Relaxed structures: Pm-3m SrTiO3(100) on P42/mnm SnO2(100)

5 cells of SrTiO3(100) on 5 of SnO2(100), with [011] along [01-1]; the film is strained by +4.1% and −3.9% in the plane and +0.2% along its normal. The learned potential PET-MAD placed the film on the substrate, for up to three pairs of terminations. DFT then relaxed up to 6 Å on each side of the interface, with the rest of the substrate held and the rest of the film rigid, and the same atoms of each slab alone.

The interface (155 O, 40 Sn, 25 Sr and 25 Ti atoms), relaxed in r2SCAN+rVV10:
245
Lattice="3.2048 4.7519 0 -9.6145 9.5039 0 0 0 51.84" pbc="T T F"
O -0.001 1.725 6.778
O -6.41 6.477 6.778
O -3.206 6.477 6.778
O -0.001 6.477 6.778
O -6.41 11.229 6.778
Sn -1.603 2.321 7.812
Sn -4.808 7.073 7.812
Sn -1.604 7.073 7.812
Sn -8.013 11.825 7.812
Sn -4.808 11.825 7.812
O -3.205 3.425 8.672
O 0 3.425 8.672
O -6.41 8.177 8.672
O -3.205 8.177 8.672
O -6.41 12.929 8.672
O -4.809 5.725 9.329
O -1.604 5.725 9.329
O 1.601 5.725 9.329
O -8.013 10.477 9.329
O -4.809 10.477 9.329
Sn -0.001 0.005 10.214
Sn -3.206 4.757 10.214
Sn -0.001 4.757 10.214
Sn -6.411 9.509 10.214
Sn -3.206 9.509 10.214
O -1.604 3.822 11.122
O 1.601 3.822 11.122
O -8.013 8.574 11.122
O -4.809 8.574 11.122
O -1.604 8.574 11.122
O 0 1.451 11.673
O -3.205 6.203 11.673
O 0 6.203 11.673
O -6.41 10.955 11.673
O -3.205 10.955 11.673
Sn -1.602 2.376 12.586
Sn 1.602 2.376 12.586
Sn -4.807 7.128 12.586
Sn -1.602 7.128 12.586
Sn -4.807 11.88 12.586
O -3.205 3.3 13.51
O 0 3.3 13.51
O -6.41 8.052 13.51
O -3.205 8.052 13.51
O -6.41 12.803 13.51
O -4.807 5.676 14.039
O -1.602 5.676 14.039
O 1.602 5.676 14.039
O -8.012 10.427 14.039
O -4.807 10.427 14.039
Sn 0 0 14.962
Sn -3.205 4.752 14.962
Sn 0 4.752 14.962
Sn -6.41 9.504 14.962
Sn -3.205 9.504 14.962
O -1.602 3.828 15.886
O 1.602 3.828 15.886
O -8.012 8.58 15.886
O -4.807 8.58 15.886
O -1.602 8.58 15.886
O 0 1.452 16.415
O -3.205 6.204 16.415
O 0 6.204 16.415
O -6.41 10.956 16.415
O -3.205 10.956 16.415
Sn -1.602 2.376 17.338
Sn 1.602 2.376 17.338
Sn -4.807 7.128 17.338
Sn -1.602 7.128 17.338
Sn -4.807 11.88 17.338
O -3.205 3.3 18.262
O 0 3.3 18.262
O -6.41 8.052 18.262
O -3.205 8.052 18.262
O -6.41 12.803 18.262
O -4.807 5.676 18.791
O -1.602 5.676 18.791
O 1.602 5.676 18.791
O -8.012 10.427 18.791
O -4.807 10.427 18.791
Sn 0 0 19.714
Sn -3.205 4.752 19.714
Sn 0 4.752 19.714
Sn -6.41 9.504 19.714
Sn -3.205 9.504 19.714
O 1.604 3.833 20.616
O -1.606 8.537 20.601
O -8.019 8.582 20.6
O -4.818 8.553 20.611
O -1.583 3.831 20.652
O -0.031 1.467 21.2
O -3.197 6.137 21.21
O 0.033 6.186 21.189
O -3.219 10.914 21.19
O -6.402 10.97 21.158
Sn -4.809 11.903 22.041
Sn 1.587 2.434 22.05
Sn -4.814 7.087 22.067
Sn -1.565 7.062 22.111
Sn -1.627 2.436 22.177
O -3.2 8.054 22.847
O -3.266 3.416 22.945
O -6.426 8.135 22.874
O -6.382 12.863 22.966
O 0.033 3.299 23.119
O -7.951 10.498 23.435
O -1.548 5.66 23.691
O -4.874 5.776 23.657
O 1.553 5.778 23.669
O -4.763 10.657 23.68
Sn 0.036 0.096 24.316
Sn -6.334 9.507 24.349
Sn -3.239 9.342 24.355
Sn -3.279 4.764 24.579
Sn -0.094 4.574 24.759
O -4.844 8.491 25.138
O -1.848 3.49 25.27
O -1.727 8.513 25.313
O 1.812 3.993 25.405
O -7.934 9.275 25.534
O -2.751 5.909 26.187
O -0.23 4.442 26.9
Ti -2.458 7.44 27.137
O -5.624 10.445 27.11
Ti -1.959 3.222 27.234
O -3.28 9.043 27.323
O -1.535 1.561 27.403
Ti 1.771 4.116 27.405
Ti -7.323 9.931 27.404
O -0.634 7.735 27.485
Ti -3.414 10.999 27.542
O -7.943 11.778 27.462
O -4.907 6.518 27.577
O -7.049 8.028 27.644
O -9.34 9.312 27.69
O -1.86 3.654 29.123
O -2.674 7.032 29.107
Sr -4.973 8.527 29.134
Sr -4.241 4.841 29.245
Sr -0.432 5.788 29.205
O 1.424 4.165 29.307
O -7.198 10.027 29.327
O -3.673 10.742 29.342
Sr -5.716 12.272 29.317
Sr 0.126 1.839 29.359
O 1.37 6.214 31.12
O -4.754 6.628 31.107
Ti -2.678 7.176 31.143
O -0.855 7.593 31.131
Ti -2.032 3.401 31.227
Ti 1.74 4.278 31.221
O -2.525 5.226 31.247
O -7.026 8.028 31.218
O -3.126 8.976 31.219
O -9.256 9.448 31.169
Ti -7.178 9.98 31.227
Ti -3.367 10.951 31.245
O -5.38 10.392 31.334
O -7.644 11.857 31.26
O -0.25 3.812 31.362
Sr 0.109 1.89 33.163
O -2.134 3.315 33.163
O 1.712 4.266 33.163
Sr -4.377 4.741 33.163
Sr -0.532 5.691 33.163
O -2.775 7.117 33.163
Sr -5.018 8.542 33.163
O -7.262 9.968 33.163
O -3.416 10.918 33.163
Sr -5.659 12.344 33.163
Ti -2.134 3.315 35.119
O -0.211 3.79 35.119
Ti 1.712 4.266 35.119
O -2.454 5.216 35.119
O 1.391 6.166 35.119
O -4.698 6.641 35.119
Ti -2.775 7.117 35.119
O -0.852 7.592 35.119
O -6.941 8.067 35.119
O -3.095 9.018 35.119
O -9.185 9.493 35.119
Ti -7.262 9.968 35.119
O -5.339 10.443 35.119
Ti -3.416 10.918 35.119
O -7.582 11.869 35.119
Sr 0.109 1.89 37.075
O -2.134 3.315 37.075
O 1.712 4.266 37.075
Sr -4.377 4.741 37.075
Sr -0.532 5.691 37.075
O -2.775 7.117 37.075
Sr -5.018 8.542 37.075
O -7.262 9.968 37.075
O -3.416 10.918 37.075
Sr -5.659 12.344 37.075
Ti -2.134 3.315 39.03
O -0.211 3.79 39.03
Ti 1.712 4.266 39.03
O -2.454 5.216 39.03
O 1.391 6.166 39.03
O -4.698 6.641 39.03
Ti -2.775 7.117 39.03
O -0.852 7.592 39.03
O -6.941 8.067 39.03
O -3.095 9.018 39.03
O -9.185 9.493 39.03
Ti -7.262 9.968 39.03
O -5.339 10.443 39.03
Ti -3.416 10.918 39.03
O -7.582 11.869 39.03
Sr 0.116 1.893 40.926
Sr -4.371 4.744 40.926
Sr -0.525 5.694 40.926
Sr -5.012 8.545 40.926
Sr -5.653 12.347 40.926
O -2.137 3.313 40.967
O 1.709 4.263 40.967
O -2.778 7.115 40.967
O -7.265 9.966 40.967
O -3.419 10.916 40.967
O -0.217 3.789 42.935
O -2.459 5.217 42.928
O 1.386 6.167 42.928
O -4.704 6.64 42.935
O -0.858 7.591 42.935
O -6.946 8.068 42.928
O -3.1 9.018 42.928
O -9.19 9.492 42.935
O -5.345 10.442 42.935
O -7.587 11.869 42.928
Ti -2.112 3.33 42.976
Ti 1.733 4.28 42.976
Ti -2.753 7.131 42.976
Ti -7.24 9.982 42.976
Ti -3.394 10.933 42.976
Sr 0.128 1.906 44.672
Sr -4.359 4.757 44.672
Sr -0.513 5.708 44.672
Sr -5 8.559 44.672
Sr -5.64 12.36 44.672
O -2.142 3.309 44.88
O 1.704 4.259 44.88
O -2.783 7.111 44.88
O -7.27 9.962 44.88
O -3.424 10.912 44.88

The strained slab of Pm-3m SrTiO3(100) alone (75 O, 25 Sr and 25 Ti atoms), relaxed in r2SCAN+rVV10:
125
Lattice="3.2048 4.7519 0 -9.6145 9.5039 0 0 0 30.72" pbc="T T F"
O -2.392 5.213 6.562
O 1.454 6.164 6.562
O -6.878 8.065 6.562
O -3.033 9.015 6.562
O -7.52 11.866 6.562
Ti -2.23 3.21 6.696
O -0.15 3.799 6.663
Ti 1.616 4.161 6.696
O -4.637 6.65 6.663
Ti -2.871 7.012 6.696
O -0.791 7.601 6.663
O -9.124 9.502 6.663
Ti -7.357 9.863 6.696
O -5.278 10.452 6.663
Ti -3.512 10.813 6.696
Sr 0.043 1.804 8.444
Sr -4.443 4.655 8.444
Sr -0.597 5.606 8.444
Sr -5.084 8.457 8.444
Sr -5.725 12.258 8.444
O -2.109 3.306 8.542
O 1.736 4.256 8.542
O -2.75 7.108 8.542
O -7.237 9.959 8.542
O -3.391 10.909 8.542
Ti -2.215 3.225 10.511
O -0.177 3.783 10.503
Ti 1.631 4.176 10.511
O -2.402 5.2 10.499
O 1.444 6.15 10.499
O -4.664 6.635 10.503
Ti -2.856 7.027 10.511
O -0.818 7.585 10.503
O -6.889 8.051 10.499
O -3.043 9.001 10.499
O -9.151 9.486 10.503
Ti -7.342 9.878 10.511
O -5.305 10.436 10.503
Ti -3.497 10.828 10.511
O -7.53 11.853 10.499
Sr 0.101 1.859 12.445
O -2.143 3.284 12.445
O 1.703 4.235 12.445
Sr -4.386 4.71 12.445
Sr -0.54 5.66 12.445
O -2.784 7.086 12.445
Sr -5.027 8.511 12.445
O -7.27 9.937 12.445
O -3.425 10.887 12.445
Sr -5.668 12.313 12.445
Ti -2.143 3.284 14.401
O -0.22 3.759 14.401
Ti 1.703 4.235 14.401
O -2.463 5.185 14.401
O 1.383 6.135 14.401
O -4.707 6.61 14.401
Ti -2.784 7.086 14.401
O -0.861 7.561 14.401
O -6.95 8.036 14.401
O -3.104 8.986 14.401
O -9.193 9.462 14.401
Ti -7.27 9.937 14.401
O -5.348 10.412 14.401
Ti -3.425 10.887 14.401
O -7.591 11.838 14.401
Sr 0.101 1.859 16.357
O -2.143 3.284 16.357
O 1.703 4.235 16.357
Sr -4.386 4.71 16.357
Sr -0.54 5.66 16.357
O -2.784 7.086 16.357
Sr -5.027 8.511 16.357
O -7.27 9.937 16.357
O -3.425 10.887 16.357
Sr -5.668 12.313 16.357
Ti -2.143 3.284 18.313
O -0.22 3.759 18.313
Ti 1.703 4.235 18.313
O -2.463 5.185 18.313
O 1.383 6.135 18.313
O -4.707 6.61 18.313
Ti -2.784 7.086 18.313
O -0.861 7.561 18.313
O -6.95 8.036 18.313
O -3.104 8.986 18.313
O -9.193 9.462 18.313
Ti -7.27 9.937 18.313
O -5.348 10.412 18.313
Ti -3.425 10.887 18.313
O -7.591 11.838 18.313
Sr 0.107 1.861 20.208
O -2.146 3.282 20.249
O 1.7 4.232 20.249
Sr -4.38 4.713 20.208
Sr -0.534 5.663 20.208
O -2.787 7.084 20.249
Sr -5.021 8.514 20.208
O -7.274 9.935 20.249
O -3.428 10.885 20.249
Sr -5.662 12.316 20.208
O -0.226 3.758 22.218
O -2.468 5.185 22.211
O 1.378 6.136 22.211
O -4.712 6.609 22.218
O -0.866 7.56 22.218
O -6.955 8.037 22.211
O -3.109 8.987 22.211
O -9.199 9.46 22.218
O -5.353 10.411 22.218
O -7.596 11.838 22.211
Ti -2.121 3.299 22.258
Ti 1.724 4.249 22.258
Ti -2.762 7.1 22.258
Ti -7.249 9.951 22.258
Ti -3.403 10.902 22.258
Sr 0.119 1.875 23.955
Sr -4.367 4.726 23.955
Sr -0.522 5.677 23.955
Sr -5.008 8.528 23.955
Sr -5.649 12.329 23.955
O -2.151 3.278 24.162
O 1.695 4.228 24.162
O -2.792 7.079 24.162
O -7.279 9.931 24.162
O -3.433 10.881 24.162

The interface (155 O, 40 Sn, 25 Sr and 25 Ti atoms), relaxed in r2SCAN+rVV10:
245
Lattice="3.2048 4.7519 0 -9.6145 9.5039 0 0 0 51.84" pbc="T T F"
O -0.001 1.725 6.536
O -6.41 6.477 6.536
O -3.206 6.477 6.536
O -0.001 6.477 6.536
O -6.41 11.229 6.536
Sn -1.603 2.321 7.571
Sn -4.808 7.073 7.571
Sn -1.604 7.073 7.571
Sn -8.013 11.825 7.571
Sn -4.808 11.825 7.571
O -3.205 3.425 8.43
O 0 3.425 8.43
O -6.41 8.177 8.43
O -3.205 8.177 8.43
O -6.41 12.929 8.43
O -4.809 5.725 9.088
O -1.604 5.725 9.088
O 1.601 5.725 9.088
O -8.013 10.477 9.088
O -4.809 10.477 9.088
Sn -0.001 0.005 9.972
Sn -3.206 4.757 9.972
Sn -0.001 4.757 9.972
Sn -6.411 9.509 9.972
Sn -3.206 9.509 9.972
O -1.604 3.822 10.88
O 1.601 3.822 10.88
O -8.013 8.574 10.88
O -4.809 8.574 10.88
O -1.604 8.574 10.88
O 0 1.451 11.432
O -3.205 6.203 11.432
O 0 6.203 11.432
O -6.41 10.955 11.432
O -3.205 10.955 11.432
Sn -1.602 2.376 12.344
Sn 1.602 2.376 12.344
Sn -4.807 7.128 12.344
Sn -1.602 7.128 12.344
Sn -4.807 11.88 12.344
O -3.205 3.3 13.268
O 0 3.3 13.268
O -6.41 8.052 13.268
O -3.205 8.052 13.268
O -6.41 12.803 13.268
O -4.807 5.676 13.797
O -1.602 5.676 13.797
O 1.602 5.676 13.797
O -8.012 10.427 13.797
O -4.807 10.427 13.797
Sn 0 0 14.72
Sn -3.205 4.752 14.72
Sn 0 4.752 14.72
Sn -6.41 9.504 14.72
Sn -3.205 9.504 14.72
O -1.602 3.828 15.644
O 1.602 3.828 15.644
O -8.012 8.58 15.644
O -4.807 8.58 15.644
O -1.602 8.58 15.644
O 0 1.452 16.173
O -3.205 6.204 16.173
O 0 6.204 16.173
O -6.41 10.956 16.173
O -3.205 10.956 16.173
Sn -1.602 2.376 17.096
Sn 1.602 2.376 17.096
Sn -4.807 7.128 17.096
Sn -1.602 7.128 17.096
Sn -4.807 11.88 17.096
O -3.205 3.3 18.02
O 0 3.3 18.02
O -6.41 8.052 18.02
O -3.205 8.052 18.02
O -6.41 12.803 18.02
O -4.807 5.676 18.549
O -1.602 5.676 18.549
O 1.602 5.676 18.549
O -8.012 10.427 18.549
O -4.807 10.427 18.549
Sn 0 0 19.472
Sn -3.205 4.752 19.472
Sn 0 4.752 19.472
Sn -6.41 9.504 19.472
Sn -3.205 9.504 19.472
O -1.601 3.829 20.43
O 1.598 3.833 20.4
O -8.014 8.582 20.373
O -4.804 8.581 20.393
O -1.597 8.579 20.425
O -3.185 6.189 20.945
O -6.43 10.941 20.947
O -3.204 10.946 20.921
O -0.008 1.432 20.988
O 0.019 6.181 20.989
Sn -4.797 7.112 21.815
Sn -4.81 11.892 21.793
Sn -1.6 2.38 21.91
Sn 1.593 2.407 21.855
Sn -1.592 7.106 21.882
O -6.4 8.091 22.69
O -6.389 12.868 22.717
O -3.213 3.314 22.844
O 0.002 3.349 22.826
O -3.213 8.065 22.771
O -4.808 10.559 23.321
O -4.816 5.777 23.357
O -8.002 10.578 23.412
O -1.602 5.776 23.465
O 1.622 5.82 23.54
Sn -6.399 9.474 24.136
Sn -3.251 9.488 24.186
Sn -3.234 4.712 24.301
Sn -6.345 14.176 24.254
Sn 0.038 4.661 24.384
O -7.915 8.746 25.233
O 1.724 3.909 25.276
O -4.861 8.928 25.292
O -1.711 8.991 25.373
O -1.627 4.169 25.452
O -8.712 10.384 27.598
O -4.707 11.253 27.615
O -3.458 3.642 27.731
O 0.346 4.736 27.662
O -4.117 7.276 27.674
Sr -6.441 8.724 27.666
Sr -7.113 12.675 27.713
Sr -1.329 2.244 27.791
Sr -1.946 5.906 27.823
Sr -2.53 9.701 27.791
Ti -4.205 7.378 29.529
O -8.309 8.388 29.535
Ti -8.664 10.262 29.473
O -6.696 10.737 29.508
Ti -4.835 11.187 29.461
O 0.721 2.716 29.577
Ti -3.557 3.589 29.586
O -1.543 4.124 29.626
Ti 0.323 4.577 29.555
O 2.289 5.09 29.601
O -6.065 6.961 29.603
O -2.21 7.883 29.616
O -4.44 9.314 29.556
O -3.821 5.509 29.699
O 0.064 6.496 29.693
Sr -6.412 8.843 31.523
Sr -7.028 12.639 31.531
Sr -1.251 2.193 31.556
O -3.49 3.634 31.595
O 0.365 4.575 31.575
Sr -1.924 5.989 31.567
O -4.144 7.457 31.578
Sr -2.583 9.793 31.552
O -8.607 10.299 31.55
O -4.8 11.234 31.552
O 0.664 2.681 33.487
Ti -3.502 3.632 33.487
O -1.579 4.107 33.487
Ti 0.343 4.582 33.487
O 2.266 5.057 33.487
O -3.823 5.533 33.487
O 0.023 6.483 33.487
O -6.066 6.958 33.487
Ti -4.143 7.433 33.487
O -2.22 7.909 33.487
O -8.309 8.384 33.487
O -4.464 9.334 33.487
Ti -8.63 10.284 33.487
O -6.707 10.76 33.487
Ti -4.784 11.235 33.487
Sr -1.259 2.206 35.443
O -3.502 3.632 35.443
O 0.343 4.582 35.443
Sr -1.9 6.008 35.443
O -4.143 7.433 35.443
Sr -6.387 8.859 35.443
Sr -2.541 9.809 35.443
O -8.63 10.284 35.443
O -4.784 11.235 35.443
Sr -7.028 12.661 35.443
O 0.664 2.681 37.399
Ti -3.502 3.632 37.399
O -1.579 4.107 37.399
Ti 0.343 4.582 37.399
O 2.266 5.057 37.399
O -3.823 5.533 37.399
O 0.023 6.483 37.399
O -6.066 6.958 37.399
Ti -4.143 7.433 37.399
O -2.22 7.909 37.399
O -8.309 8.384 37.399
O -4.464 9.334 37.399
Ti -8.63 10.284 37.399
O -6.707 10.76 37.399
Ti -4.784 11.235 37.399
Sr -1.259 2.206 39.354
O -3.502 3.632 39.354
O 0.343 4.582 39.354
Sr -1.9 6.008 39.354
O -4.143 7.433 39.354
Sr -6.387 8.859 39.354
Sr -2.541 9.809 39.354
O -8.63 10.284 39.354
O -4.784 11.235 39.354
Sr -7.028 12.661 39.354
O 0.724 2.697 41.299
Ti -3.576 3.575 41.282
O -1.536 4.133 41.296
Ti 0.27 4.525 41.282
O 2.31 5.083 41.296
O -3.763 5.548 41.299
O 0.083 6.498 41.299
O -6.022 6.984 41.296
Ti -4.217 7.376 41.282
O -2.177 7.934 41.296
O -8.25 8.399 41.299
O -4.404 9.35 41.299
Ti -8.704 10.227 41.282
O -6.663 10.786 41.296
Ti -4.858 11.178 41.282
O -3.468 3.651 43.25
O 0.377 4.601 43.25
O -4.109 7.453 43.25
O -8.596 10.304 43.25
O -4.75 11.254 43.25
Sr -1.321 2.147 43.346
Sr -1.962 5.948 43.346
Sr -6.449 8.799 43.346
Sr -2.603 9.75 43.346
Sr -7.09 12.601 43.346
Ti -3.589 3.558 45.096
O -1.512 4.145 45.14
Ti 0.256 4.509 45.096
O 2.334 5.095 45.14
O -5.999 6.996 45.14
Ti -4.231 7.36 45.096
O -2.153 7.947 45.14
Ti -8.717 10.211 45.096
O -6.64 10.798 45.14
Ti -4.872 11.162 45.096
O 0.732 2.706 45.241
O -3.755 5.557 45.241
O 0.091 6.508 45.241
O -8.242 8.408 45.241
O -4.396 9.359 45.241

The strained slab of Pm-3m SrTiO3(100) alone (75 O, 25 Sr and 25 Ti atoms), relaxed in r2SCAN+rVV10:
125
Lattice="3.2048 4.7519 0 -9.6145 9.5039 0 0 0 30.72" pbc="T T F"
O -3.459 3.655 6.553
O 0.388 4.607 6.553
O -4.108 7.445 6.553
O -8.594 10.297 6.553
O -4.738 11.263 6.553
Sr -1.291 2.152 6.756
Sr -1.932 5.954 6.756
Sr -6.419 8.803 6.757
Sr -2.566 9.765 6.757
Sr -7.055 12.614 6.757
O 0.704 2.68 8.505
Ti -3.531 3.593 8.461
O -1.545 4.105 8.501
Ti 0.315 4.544 8.461
O 2.3 5.057 8.505
O -3.785 5.53 8.511
O 0.061 6.481 8.509
O -6.032 6.957 8.505
Ti -4.171 7.396 8.461
O -2.187 7.906 8.498
O -8.271 8.382 8.512
O -4.424 9.332 8.504
Ti -8.659 10.246 8.46
O -6.673 10.758 8.497
Ti -4.813 11.197 8.46
Sr -1.263 2.181 10.509
O -3.476 3.637 10.464
O 0.37 4.587 10.464
Sr -1.904 5.983 10.508
O -4.115 7.441 10.464
Sr -6.392 8.832 10.508
Sr -2.545 9.784 10.508
O -8.601 10.293 10.464
O -4.758 11.239 10.464
Sr -7.032 12.633 10.509
O 0.68 2.678 12.406
Ti -3.486 3.628 12.406
O -1.563 4.104 12.406
Ti 0.36 4.579 12.406
O 2.283 5.054 12.406
O -3.807 5.529 12.406
O 0.039 6.48 12.406
O -6.05 6.955 12.406
Ti -4.127 7.43 12.406
O -2.204 7.905 12.406
O -8.293 8.38 12.406
O -4.447 9.331 12.406
Ti -8.614 10.281 12.406
O -6.691 10.756 12.406
Ti -4.768 11.231 12.406
Sr -1.243 2.203 14.362
O -3.486 3.628 14.362
O 0.36 4.579 14.362
Sr -1.884 6.004 14.362
O -4.127 7.43 14.362
Sr -6.37 8.855 14.362
Sr -2.525 9.806 14.362
O -8.614 10.281 14.362
O -4.768 11.231 14.362
Sr -7.011 12.657 14.362
O 0.68 2.678 16.318
Ti -3.486 3.628 16.318
O -1.563 4.104 16.318
Ti 0.36 4.579 16.318
O 2.283 5.054 16.318
O -3.807 5.529 16.318
O 0.039 6.48 16.318
O -6.05 6.955 16.318
Ti -4.127 7.43 16.318
O -2.204 7.905 16.318
O -8.293 8.38 16.318
O -4.447 9.331 16.318
Ti -8.614 10.281 16.318
O -6.691 10.756 16.318
Ti -4.768 11.231 16.318
Sr -1.243 2.203 18.273
O -3.486 3.628 18.273
O 0.36 4.579 18.273
Sr -1.884 6.004 18.273
O -4.127 7.43 18.273
Sr -6.37 8.855 18.273
Sr -2.525 9.806 18.273
O -8.614 10.281 18.273
O -4.768 11.231 18.273
Sr -7.011 12.657 18.273
O 0.74 2.693 20.218
Ti -3.56 3.571 20.201
O -1.519 4.129 20.215
Ti 0.286 4.521 20.201
O 2.326 5.08 20.215
O -3.747 5.544 20.218
O 0.099 6.495 20.218
O -6.006 6.98 20.215
Ti -4.2 7.373 20.201
O -2.16 7.931 20.215
O -8.234 8.396 20.218
O -4.388 9.346 20.218
Ti -8.687 10.224 20.201
O -6.647 10.782 20.215
Ti -4.841 11.174 20.201
O -3.452 3.647 22.169
O 0.394 4.598 22.169
O -4.093 7.449 22.169
O -8.58 10.3 22.169
O -4.734 11.251 22.169
Sr -1.305 2.143 22.265
Sr -1.946 5.945 22.265
Sr -6.433 8.796 22.265
Sr -2.587 9.746 22.265
Sr -7.074 12.597 22.265
Ti -3.573 3.555 24.015
Ti 0.272 4.505 24.015
Ti -4.214 7.356 24.015
Ti -8.701 10.208 24.015
Ti -4.855 11.158 24.015
O -1.496 4.142 24.059
O 2.35 5.092 24.059
O -5.982 6.993 24.059
O -2.137 7.943 24.059
O -6.623 10.794 24.059
O 0.748 2.703 24.16
O -3.739 5.554 24.16
O 0.107 6.504 24.16
O -8.226 8.405 24.16
O -4.38 9.355 24.16
